Relaxed structures from a DFT study of the Σ37 (750)[001] symmetric tilt grain boundary in bcc W

They can include metastable forms and reference structures, such as a clean host or a free molecule. Learned potentials proposed many of the starting structures, and made any amorphous part.

One form of the boundary (W72), relaxed in r2SCAN:
72
Lattice="3.169 0 0 1.5845 13.6303 0 0 0 26.9494" pbc="T T T"
W 3.536 11.504 0.286
W 0.35 0.095 0.633
W 1.956 2.31 0.982
W 3.59 4.505 1.398
W 2.027 6.72 1.747
W 3.594 8.942 2.094
W 1.956 11.143 2.502
W 3.507 13.341 2.833
W 0.354 1.942 3.175
W 2.019 4.15 3.628
W 3.651 6.331 3.954
W 2.052 8.581 4.261
W 3.501 10.796 4.765
W 1.843 12.961 5.062
W 1.854 1.573 5.292
W 0.511 3.82 5.958
W 2.202 5.988 6.211
W 3.764 8.228 6.349
W 1.731 10.536 7.199
W 3.238 12.737 7.341
W 3.25 1.344 7.388
W 0.861 5.921 8.514
W 2.458 8.159 8.467
W 2.523 3.721 8.656
W 1.388 1.413 9.506
W 4.579 12.803 9.644
W 2.887 10.636 9.897
W 1.062 8.389 10.563
W 2.636 6.146 10.793
W 1.125 3.981 11.089
W 2.844 1.766 11.593
W 2.859 13.147 11.901
W 4.396 10.965 12.227
W 2.731 8.757 12.68
W 1.13 6.525 13.022
W 2.748 4.328 13.353
W 1.217 2.127 13.761
W 4.404 13.535 14.108
W 2.798 11.321 14.456
W 1.163 9.125 14.873
W 2.726 6.91 15.222
W 1.159 4.688 15.569
W 2.797 2.488 15.976
W 1.247 0.29 16.308
W 4.399 11.688 16.65
W 2.734 9.48 17.103
W 1.102 7.299 17.429
W 2.701 5.049 17.736
W 1.252 2.835 18.24
W 2.91 0.669 18.536
W 2.899 12.057 18.767
W 4.243 9.81 19.432
W 2.552 7.642 19.685
W 0.989 5.402 19.823
W 3.023 3.094 20.673
W 1.516 0.894 20.816
W 1.503 12.286 20.862
W 2.295 5.471 21.942
W 3.892 7.709 21.989
W 2.23 9.909 22.131
W 3.366 12.217 22.981
W 0.175 0.827 23.119
W 1.866 2.995 23.372
W 3.691 5.242 24.037
W 2.118 7.484 24.268
W 3.629 9.65 24.564
W 1.909 11.864 25.068
W 1.894 0.484 25.375
W 0.358 2.665 25.702
W 2.022 4.873 26.154
W 3.623 7.105 26.496
W 2.005 9.303 26.828

One form of the boundary (W72), relaxed in r2SCAN:
72
Lattice="3.169 0 0 1.5845 13.6303 0 0 0 26.9701" pbc="T T T"
W 2.614 10.003 0.331
W 4.159 12.183 0.641
W 0.974 0.765 0.882
W 2.6 3.018 1.18
W 1.1 5.229 1.654
W 2.702 7.453 2.073
W 4.183 9.645 2.621
W 2.531 11.812 2.932
W 2.496 0.397 3.079
W 0.958 2.657 3.258
W 2.813 4.908 3.939
W 1.309 7.07 4.216
W 2.459 9.369 5.086
W 0.809 0.204 5.291
W 2.397 2.466 5.311
W 3.99 11.609 5.266
W 3.32 7.083 6.435
W 1.843 4.884 6.629
W 0.637 2.584 7.369
W 2.282 0.319 7.503
W 2.264 11.704 7.605
W 3.775 9.526 7.911
W 2.012 7.325 8.611
W 3.623 5.132 8.962
W 2.155 2.919 9.43
W 0.621 0.646 9.697
W 3.776 12.06 9.916
W 2.15 9.896 10.259
W 3.682 7.693 10.754
W 2.1 5.473 11.179
W 0.556 3.271 11.593
W 2.176 1.05 11.891
W 2.175 12.459 12.17
W 3.729 10.251 12.488
W 2.106 8.044 12.945
W 3.687 5.831 13.372
W 2.14 3.627 13.816
W 0.595 1.447 14.126
W 3.779 12.865 14.368
W 2.154 10.612 14.665
W 3.653 8.401 15.139
W 2.052 6.177 15.558
W 0.57 3.985 16.106
W 2.223 1.819 16.417
W 2.258 13.233 16.564
W 3.796 10.973 16.743
W 1.94 8.723 17.424
W 3.444 6.561 17.701
W 2.295 4.261 18.571
W 0.764 2.022 18.751
W 2.357 11.164 18.796
W 3.945 13.426 18.776
W 1.434 6.548 19.92
W 2.911 8.747 20.114
W 4.117 11.047 20.854
W 2.471 13.312 20.988
W 2.489 1.926 21.09
W 0.979 4.104 21.396
W 2.742 6.305 22.096
W 1.13 8.498 22.447
W 2.599 10.711 22.916
W 4.132 12.984 23.182
W 0.977 1.571 23.401
W 2.603 3.734 23.744
W 1.071 5.938 24.239
W 2.654 8.157 24.664
W 4.197 10.36 25.078
W 2.578 12.58 25.376
W 2.579 1.171 25.655
W 1.025 3.38 25.973
W 2.648 5.586 26.431
W 1.066 7.799 26.858

One form of the boundary (W66), relaxed in r2SCAN:
66
Lattice="3.169 0 0 1.5845 13.6303 0 0 0 24.7979" pbc="T T T"
W 1.367 6.579 0.003
W 2.976 8.711 0.367
W 1.406 10.918 0.631
W 2.957 13.211 0.927
W 2.842 1.817 1.399
W 1.231 4.016 1.713
W 2.986 6.196 2.38
W 1.475 8.361 2.707
W 3.078 10.6 2.819
W 4.612 12.873 2.968
W 1.039 1.57 3.73
W 2.519 3.783 3.898
W 1.611 10.492 5.037
W 3.202 12.758 5.01
W 3.208 8.268 5.072
W 1.686 6.043 5.313
W 0.496 3.767 6.126
W 2 1.6 6.391
W 1.75 12.973 7.043
W 3.299 10.697 7.247
W 1.747 8.486 7.429
W 3.388 6.34 7.762
W 1.884 4.171 8.277
W 0.289 1.947 8.661
W 3.391 13.34 9.102
W 1.784 11.058 9.427
W 3.383 8.846 9.728
W 1.813 6.697 10.093
W 3.403 4.538 10.492
W 1.812 2.33 10.846
W 0.227 0.07 11.218
W 3.417 11.45 11.594
W 1.832 9.222 11.958
W 3.387 7.052 12.402
W 1.778 4.919 12.766
W 3.348 2.712 13.03
W 1.797 0.42 13.326
W 1.911 11.813 13.798
W 3.523 9.615 14.112
W 1.768 7.435 14.779
W 3.278 5.27 15.106
W 1.676 3.03 15.218
W 0.141 0.757 15.367
W 3.715 12.06 16.129
W 2.235 9.848 16.297
W 1.551 0.872 17.409
W 3.143 3.138 17.436
W 1.545 5.363 17.471
W 3.068 7.587 17.712
W 4.257 9.864 18.525
W 2.754 12.031 18.79
W 3.003 0.657 19.442
W 1.454 2.934 19.646
W 3.006 5.144 19.828
W 1.365 7.29 20.161
W 2.869 9.459 20.676
W 4.464 11.684 21.06
W 1.362 0.29 21.501
W 2.969 2.573 21.826
W 1.37 4.784 22.127
W 2.941 6.933 22.492
W 1.35 9.093 22.891
W 2.941 11.301 23.245
W 4.527 13.56 23.617
W 1.337 2.181 23.993
W 2.922 4.408 24.357

The cleaved cell (W72), relaxed in r2SCAN:
72
Lattice="3.169 0 0 1.5845 13.6303 0 0 0 39.9494" pbc="T T F"
W 2.757 7.893 6.967
W 1.174 5.844 7.24
W 2.759 3.622 7.624
W 1.177 1.407 7.964
W 4.347 12.84 8.319
W 2.759 10.633 8.638
W 1.172 8.414 8.974
W 2.752 6.176 9.402
W 1.173 3.969 9.743
W 2.763 1.756 10.104
W 2.77 13.183 10.457
W 4.347 10.965 10.808
W 2.752 8.758 11.212
W 1.164 6.56 11.592
W 2.754 4.336 11.958
W 1.185 2.134 12.326
W 4.359 13.556 12.679
W 2.771 11.339 13.024
W 1.163 9.145 13.428
W 2.731 6.933 13.795
W 1.156 4.711 14.149
W 2.776 2.502 14.551
W 1.22 0.308 14.881
W 4.378 11.705 15.221
W 2.722 9.5 15.669
W 1.094 7.321 15.999
W 2.692 5.067 16.312
W 1.241 2.853 16.815
W 2.895 0.684 17.111
W 2.882 12.076 17.337
W 4.224 9.827 18.005
W 2.539 7.663 18.258
W 0.98 5.422 18.395
W 3.003 3.113 19.242
W 1.501 0.91 19.386
W 1.492 12.3 19.433
W 2.285 5.485 20.516
W 3.878 7.726 20.563
W 2.211 9.928 20.707
W 3.357 12.237 21.555
W 0.163 0.848 21.692
W 1.847 3.012 21.944
W 3.674 5.26 22.612
W 2.103 7.499 22.838
W 3.618 9.668 23.135
W 1.9 11.882 23.637
W 1.886 0.506 23.95
W 0.345 2.685 24.28
W 2.001 4.89 24.729
W 3.597 7.123 25.068
W 1.984 9.317 25.398
W 3.533 11.526 25.801
W 0.354 0.118 26.154
W 1.956 2.33 26.521
W 3.563 4.524 26.925
W 1.983 6.74 27.271
W 3.562 8.949 27.623
W 1.962 11.151 27.992
W 3.54 13.376 28.357
W 0.375 1.943 28.737
W 1.97 4.15 29.141
W 3.562 6.368 29.493
W 1.971 8.571 29.845
W 3.549 10.784 30.206
W 1.96 12.991 30.548
W 1.964 1.599 30.975
W 3.551 3.818 31.311
W 1.97 6.025 31.63
W 3.554 8.223 31.986
W 1.967 10.437 32.326
W 3.55 12.66 32.709
W 0.38 1.078 32.982
